Relaxed structures: I4/mmm Ba2SnO4(001) on Fm-3m MgO(100)

1 cell of Ba2SnO4(001) on 2 of MgO(100), with [100] along [001]; the film is strained by +1.0% and +1.0% in the plane and −0.5% along its normal. The learned potential PET-MAD placed the film on the substrate, for up to three pairs of terminations. DFT then relaxed up to 6 Å on each side of the interface, with the rest of the substrate held and the rest of the film rigid, and the same atoms of each slab alone.

The interface (6 Ba, 18 Mg, 30 O and 3 Sn atoms), relaxed in r2SCAN+rVV10:
57
Lattice="2.9591 2.9591 0 -2.9591 2.9591 0 0 0 50.4" pbc="T T F"
O 1.477 1.479 6.884
Mg -0.003 2.959 6.9
Mg 2.956 2.959 6.9
O 1.477 4.438 6.884
Mg 1.477 1.479 8.988
O -0.003 2.958 9.007
O 2.956 2.959 9.007
Mg 1.477 4.439 8.988
O 1.478 1.479 11.1
Mg -0.002 2.959 11.082
Mg 2.957 2.959 11.082
O 1.478 4.438 11.1
O 0 0 13.183
Mg -1.48 1.48 13.183
Mg 1.48 1.48 13.183
O 0 2.959 13.183
Mg 0 0 15.275
O -1.48 1.48 15.275
O 1.48 1.48 15.275
Mg 0 2.959 15.275
O 0 0 17.367
Mg -1.48 1.48 17.367
Mg 1.48 1.48 17.367
O 0 2.959 17.367
Mg 0 0 19.452
O -1.479 1.48 19.469
O 1.48 1.48 19.469
Mg 0 2.959 19.478
O 0 0 21.546
Mg -1.479 1.48 21.58
Mg 1.48 1.48 21.58
O 0 2.959 21.573
Mg 0 0.001 23.485
O -1.479 1.48 23.785
O -1.479 4.438 23.785
Mg 0.002 2.959 24.088
O 0.004 2.959 26.251
Ba -2.949 2.956 26.409
O -1.473 1.478 28.305
Sn 0.006 2.958 28.29
O -1.473 4.438 28.305
Ba -2.952 2.962 30.228
O 0.006 2.956 30.352
O -2.952 2.959 32.834
Ba 0.008 2.961 32.965
O -1.471 1.481 34.896
Sn -2.951 2.96 34.897
O -1.472 4.44 34.898
Ba 0.008 2.961 36.828
O -2.952 2.959 36.96
O 0.009 2.962 39.431
Ba -2.954 2.961 39.566
O -1.471 1.481 41.49
Sn 0.008 2.961 41.491
O -1.472 4.44 41.488
Ba -2.947 2.961 43.411
O 0.008 2.96 43.522

The strained slab of I4/mmm Ba2SnO4(001) alone (6 Ba, 12 O and 3 Sn atoms), relaxed in r2SCAN+rVV10:
21
Lattice="2.9591 2.9591 0 -2.9591 2.9591 0 0 0 30.72" pbc="T T F"
O 0.011 2.964 6.727
Ba -2.948 2.966 6.854
O -1.468 1.486 8.762
Sn 0.011 2.965 8.757
O -1.468 4.444 8.762
Ba -2.948 2.966 10.692
O 0.011 2.965 10.818
O -2.949 2.963 13.299
Ba 0.011 2.966 13.43
O -1.468 1.486 15.361
Sn -2.948 2.964 15.362
O -1.469 4.444 15.363
Ba 0.012 2.966 17.293
O -2.948 2.964 17.425
O 0.012 2.967 19.896
Ba -2.951 2.966 20.03
O -1.468 1.486 21.954
Sn 0.011 2.965 21.956
O -1.469 4.445 21.953
Ba -2.944 2.966 23.876
O 0.011 2.964 23.986
